Relaxed structures from a DFT study of gaseous OsO3F; name: fluorotrioxoosmium

They can include metastable forms and fragments. An ion may have rearranged or come apart. Learned potentials proposed many of the starting structures.

The neutral form of OsO3F (1 F, 3 O and 1 Os atoms, doublet), relaxed in ωB97X-D3(BJ):
5
pbc="F F F"
Os -0.102 -0.111 -0.015
O 0.33 -1.595 -0.675
O -1.731 0.184 0.268
O 0.528 1.145 -1.007
F 0.975 0.377 1.429

The cation of OsO3F (1 F, 3 O and 1 Os atoms, charge +1, singlet), relaxed in ωB97X-D3(BJ):
5
pbc="F F F"
Os -0.008 -0.002 -0.014
O 0.283 -1.523 -0.598
O -1.636 0.174 0.218
O 0.491 1.103 -1.139
F 0.87 0.248 1.533

The anion of OsO3F (1 F, 3 O and 1 Os atoms, charge -1, singlet), relaxed in ωB97X-D3(BJ):
5
pbc="F F F"
Os -0.163 -0.003 -0.043
O 0.224 -1.674 -0.081
O -1.868 0.061 -0.111
O 0.373 1.41 -0.857
F 1.434 0.206 1.092
